Relaxed crystal structures

CaCuGe2O6 (C2/c), relaxed in r2SCAN+rVV10:
{"group": "C2/c", "cell": {"a": 10.244, "b": 8.984, "c": 5.352, "beta": 107.26}, "sites": [["Ca", "4e", 0, 0.3045, 0.25], ["Cu", "4e", 0, 0.905, 0.25], ["Ge", "8f", 0.2817, 0.0995, 0.2135], ["O", "8f", 0.1046, 0.0947, 0.1176], ["O", "8f", 0.3567, 0.2648, 0.3393], ["O", "8f", 0.3583, 0.0287, 0.9786]]}

K4CuO2I2 (Ibam), relaxed in r2SCAN+rVV10:
{"group": "Ibam", "cell": {"a": 13.378, "b": 13.23, "c": 5.839}, "sites": [["Cu", "4c", 0, 0, 0], ["O", "8f", 0.0975, 0, 0.25], ["K", "8j", 0.2343, 0.0738, 0], ["K", "8j", 0.8967, 0.1823, 0], ["I", "8j", 0.1349, 0.3297, 0]]}

K4CuO2Br2 (Ibam), relaxed in r2SCAN+rVV10:
{"group": "Ibam", "cell": {"a": 12.561, "b": 12.818, "c": 5.761}, "sites": [["Cu", "4c", 0, 0, 0], ["O", "8f", 0.1042, 0, 0.25], ["K", "8j", 0.25, 0.0739, 0], ["K", "8j", 0.8953, 0.1889, 0], ["Br", "8j", 0.1368, 0.3212, 0]]}

Tl4CuO2I2 (Ibam), relaxed in r2SCAN+rVV10:
{"group": "Ibam", "cell": {"a": 13.097, "b": 13.071, "c": 5.914}, "sites": [["Cu", "4c", 0, 0, 0], ["O", "8f", 0.0979, 0, 0.25], ["Tl", "8j", 0.235, 0.0732, 0], ["Tl", "8j", 0.8932, 0.1947, 0], ["I", "8j", 0.1276, 0.33, 0]]}

Bi2CuO4 (C2/c), relaxed in r2SCAN+rVV10:
{"group": "C2/c", "cell": {"a": 9.364, "b": 8.222, "c": 5.784, "beta": 108.62}, "sites": [["Cu", "4a", 0, 0, 0], ["Bi", "8f", 0.1809, 0.3428, 0.2146], ["O", "8f", 0.1911, 0.1064, 0.0601], ["O", "8f", 0.892, 0.2062, 0.9828]]}

Pb7Cu2O8Br2 (Cm), relaxed in r2SCAN+rVV10:
{"group": "Cm", "cell": {"a": 9.563, "b": 17.267, "c": 5.931, "beta": 128.24}, "sites": [["Cu", "2a", 0, 0, 0], ["Cu", "2a", 0.0093, 0, 0.5223], ["O", "4b", 0.0033, 0.1097, 0.0189], ["O", "2a", 0.2693, 0, 0.2914], ["O", "2a", 0.7453, 0, 0.8007], ["O", "4b", 0.197, 0.0789, 0.7256], ["O", "4b", 0.8434, 0.0834, 0.3583], ["Pb", "4b", 0.2711, 0.1253, 0.4532], ["Pb", "4b", 0.7297, 0.1189, 0.9214], ["Pb", "4b", 0.006, 0.1736, 0.681], ["Pb", "2a", 0.4214, 0, 0.1092], ["Br", "4b", 0.0091, 0.2913, 0.2135]]}

K4CuO2I2 (Fmmm), relaxed in r2SCAN+rVV10:
{"group": "Fmmm", "cell": {"a": 20.276, "b": 17.44, "c": 5.845}, "sites": [["Cu", "8e", 0.25, 0.25, 0], ["O", "16l", 0.3145, 0.25, 0.25], ["K", "16o", 0.4016, 0.3136, 0], ["K", "16o", 0.1739, 0.3846, 0], ["I", "8h", 0, 0.3579, 0], ["I", "8g", 0.1692, 0, 0]]}

Rb4CuO2I2 (Fmmm), relaxed in r2SCAN+rVV10:
{"group": "Fmmm", "cell": {"a": 21.028, "b": 18.374, "c": 5.963}, "sites": [["Cu", "8e", 0.25, 0.25, 0], ["O", "16l", 0.3116, 0.25, 0.25], ["Rb", "16o", 0.4016, 0.3145, 0], ["Rb", "16o", 0.1761, 0.3854, 0], ["I", "8h", 0, 0.3561, 0], ["I", "8g", 0.1701, 0, 0]]}

Tl4CuO2I2 (Fmmm), relaxed in r2SCAN+rVV10:
{"group": "Fmmm", "cell": {"a": 19.53, "b": 17.292, "c": 5.904}, "sites": [["Cu", "8e", 0.25, 0.25, 0], ["O", "16l", 0.3157, 0.25, 0.25], ["Tl", "16o", 0.4089, 0.3087, 0], ["Tl", "16o", 0.1738, 0.392, 0], ["I", "8h", 0, 0.3775, 0], ["I", "8g", 0.1607, 0, 0]]}

Rb3CuO2I (Fmmm), relaxed in r2SCAN+rVV10:
{"group": "Fmmm", "cell": {"a": 13.791, "b": 18.393, "c": 5.851}, "sites": [["Cu", "8e", 0.25, 0.25, 0], ["O", "16l", 0.3456, 0.25, 0.25], ["Rb", "8h", 0, 0.1906, 0], ["Rb", "16o", 0.1433, 0.3825, 0], ["I", "8g", 0.1405, 0, 0]]}
